Relaxed structures: Pt(001) on LaInO3(100) (orthorhombic perovskite structure)

The metal film is strained to fit the substrate, and the learned potential PET-MAD placed it. DFT then relaxed the substrate's upper half and the film's two nearest planes, with the rest of the film rigid.

The substrate's slab alone (8 In, 8 La and 24 O atoms), relaxed in r2SCAN+rVV10:
40
Lattice="0 5.7177 0 -8.2191 0 0 0 0 29.4037" pbc="T T F"
O -8.079 1.949 5.5
O -4.254 1.949 5.5
O -6.166 5.07 6.036
La -2.057 2.728 6.146
In -8.105 0.088 6.436
In -4.227 0.088 6.436
O -2.057 0.398 6.503
La -6.167 2.8 6.546
O -3.632 4.03 7.493
O -0.48 4.03 7.493
O -7.757 1.063 8.28
O -4.57 1.062 8.282
O -6.165 3.534 9.017
La -2.056 5.594 8.975
In -8.184 2.884 9.303
In -4.146 2.883 9.303
O -2.055 2.26 9.425
La -6.165 0.092 9.751
O -3.622 4.599 10.513
O -0.487 4.599 10.513
O -7.732 1.74 11.127
O -4.597 1.74 11.127
La -2.055 2.95 11.889
O -6.165 5.118 12.215
In -4.075 0.024 12.337
In -0.036 0.024 12.337
O -2.056 0.674 12.623
La -6.167 2.735 12.666
O -3.646 3.923 13.36
O -0.459 3.92 13.357
O -7.742 1.171 14.145
O -4.59 1.171 14.146
O -6.167 3.256 15.138
La -2.059 5.659 15.092
In -3.996 2.947 15.204
In -0.119 2.947 15.203
La -6.167 5.587 15.493
O -2.057 2.211 15.603
O -3.97 4.809 16.14
O -0.145 4.808 16.139

The strained film alone (24 Pt atoms), relaxed in r2SCAN+rVV10:
24
Lattice="0 5.7177 0 -8.2191 0 0 0 0 29.4037" pbc="T T F"
Pt -7.874 1.585 18.497
Pt -5.135 1.585 18.497
Pt -2.395 1.585 18.497
Pt -7.874 4.444 18.497
Pt -5.135 4.444 18.497
Pt -2.395 4.444 18.497
Pt -6.503 0.158 20.38
Pt -3.763 0.158 20.38
Pt -1.024 0.158 20.38
Pt -6.503 3.017 20.38
Pt -3.763 3.017 20.38
Pt -1.024 3.017 20.38
Pt -7.871 1.591 22.282
Pt -5.131 1.591 22.282
Pt -2.391 1.591 22.282
Pt -7.871 4.45 22.282
Pt -5.131 4.45 22.282
Pt -2.391 4.45 22.282
Pt -6.501 0.162 24.245
Pt -3.761 0.162 24.245
Pt -1.022 0.162 24.245
Pt -6.501 3.021 24.245
Pt -3.761 3.021 24.245
Pt -1.022 3.021 24.245
